Relaxed structures: I41/amd Sn(110) on P6/mmm YGa2(10-11)

7 cells of Sn(110) on 4 of YGa2(10-11), with [1-10] along [1-10-1]; the film is strained by +0.6% and −1.7% in the plane and +0.5% along its normal. The learned potential PET-MAD placed the film on the substrate, for up to three pairs of terminations. DFT then relaxed up to 6 Å on each side of the interface, with the rest of the substrate held and the rest of the film rigid, and the same atoms of each slab alone.

The interface (Ga40Sn42Y20), relaxed in r2SCAN+rVV10:
102
Lattice="6.2457 5.4681 0 -4.1638 10.9363 0 0 0 38.4" pbc="T T F"
Ga 2.072 3.343 7.179
Ga -0.01 8.811 7.179
Ga 4.154 8.811 7.179
Ga 2.072 14.279 7.179
Y -0.011 1.321 7.578
Y -2.093 6.789 7.578
Y 2.071 6.789 7.578
Y -0.011 12.257 7.578
Ga -0.01 4.479 7.829
Ga 4.154 4.479 7.829
Ga -2.092 9.947 7.829
Ga 2.072 9.947 7.829
Ga -0.004 6.064 9.763
Ga 4.16 6.064 9.763
Ga -2.086 11.532 9.763
Ga 2.078 11.532 9.763
Y 2.082 3.807 10.265
Y 0 9.275 10.265
Y 4.163 9.275 10.265
Y 2.082 14.743 10.265
Ga -0.004 1.441 10.69
Ga -2.086 6.91 10.69
Ga 2.078 6.91 10.69
Ga -0.004 12.378 10.69
Ga 0 3.05 12.479
Ga -2.082 8.518 12.479
Ga 2.082 8.518 12.479
Ga 0 13.986 12.479
Y 0 6.18 12.931
Y 4.164 6.18 12.931
Y -2.082 11.649 12.931
Y 2.082 11.649 12.931
Ga 2.082 3.843 13.383
Ga 0 9.311 13.383
Ga 4.164 9.311 13.383
Ga 2.082 14.779 13.383
Ga 2.09 5.407 15.182
Ga 4.16 10.87 15.235
Ga 2.085 16.338 15.209
Ga 0.017 10.84 15.264
Y 0.009 3.1 15.664
Y -2.084 8.573 15.655
Y 2.104 8.575 15.661
Y 0.014 14.024 15.69
Ga 0.017 6.283 16.032
Ga 4.159 6.278 16.037
Ga -2.069 11.725 16.065
Ga 2.08 11.725 16.137
Ga 2.111 2.317 17.938
Ga 4.182 7.827 17.896
Ga 0.035 7.888 17.873
Ga 2.105 13.264 18.024
Y 2.066 5.5 18.21
Y 6.203 5.475 18.25
Y -1.964 5.485 18.333
Y -0.003 10.953 18.464
Ga 0.052 3.364 18.674
Ga -2.074 8.86 18.688
Ga -0.017 14.341 18.733
Ga 2.139 8.782 18.859
Sn 0.806 6.951 20.733
Sn -2.641 12.016 20.665
Sn 3.123 4.743 21.021
Sn 2.782 10.587 21.006
Sn 0.952 13.03 21.014
Sn -0.995 3.18 21.095
Sn -1.086 9.252 21.175
Sn 2.356 15.206 22.614
Sn 2.279 2.668 22.975
Sn 4.379 6.491 22.972
Sn 0.127 5.014 23.112
Sn -2.021 7.122 23.087
Sn 2.176 8.633 23.075
Sn 0.032 11.125 23.258
Sn 0.104 1.885 25.079
Sn 2.207 5.716 25.137
Sn 0.019 8.108 25.098
Sn 4.22 9.651 25.078
Sn -2.166 10.444 25.141
Sn 2.174 12.01 25.146
Sn 0.195 14.351 25.082
Sn 1.185 3.757 27.159
Sn 5.349 5.319 27.159
Sn -0.897 6.1 27.159
Sn 3.267 7.663 27.159
Sn -2.979 8.444 27.159
Sn 1.185 10.006 27.159
Sn -0.897 12.35 27.159
Sn -0.89 2.964 29.287
Sn 3.274 4.527 29.287
Sn 1.192 6.87 29.287
Sn -0.89 9.214 29.287
Sn 3.274 10.776 29.287
Sn -2.972 11.557 29.287
Sn 1.192 13.12 29.287
Sn 2.233 2.577 31.276
Sn 0.151 4.921 31.276
Sn 4.315 6.483 31.276
Sn -1.931 7.264 31.276
Sn 2.233 8.827 31.276
Sn 0.151 11.17 31.276
Sn 2.233 15.076 31.276

The strained slab of I41/amd Sn(110) alone (Sn42), relaxed in r2SCAN+rVV10:
42
Lattice="6.2457 5.4681 0 -4.1638 10.9363 0 0 0 24" pbc="T T F"
Sn 0.709 0.929 6.812
Sn 2.791 4.835 6.811
Sn 0.709 7.178 6.812
Sn 4.872 8.74 6.811
Sn -1.373 9.521 6.811
Sn 2.791 11.084 6.811
Sn 0.708 13.427 6.811
Sn 2.389 2.453 8.74
Sn 0.306 4.796 8.74
Sn 4.47 6.359 8.741
Sn -1.775 7.14 8.741
Sn 2.389 8.702 8.74
Sn 0.307 11.046 8.74
Sn 2.388 14.951 8.74
Sn -0.049 2.075 11.001
Sn 4.115 3.638 11.001
Sn 2.033 5.981 11.001
Sn -0.049 8.325 11.001
Sn 4.115 9.887 11.001
Sn -2.131 10.668 11.001
Sn 2.033 12.23 11.001
Sn 1.405 3.782 13.023
Sn 5.569 5.344 13.023
Sn -0.677 6.125 13.023
Sn 3.487 7.688 13.023
Sn -2.759 8.469 13.023
Sn 1.405 10.031 13.023
Sn -0.677 12.375 13.023
Sn -0.669 2.99 15.151
Sn 3.495 4.552 15.151
Sn 1.413 6.895 15.151
Sn -0.669 9.239 15.151
Sn 3.495 10.801 15.151
Sn -2.751 11.582 15.151
Sn 1.413 13.145 15.151
Sn 2.453 2.603 17.14
Sn 0.372 4.946 17.14
Sn 4.535 6.508 17.14
Sn -1.71 7.289 17.14
Sn 2.453 8.852 17.14
Sn 0.371 11.195 17.14
Sn 2.453 15.101 17.14
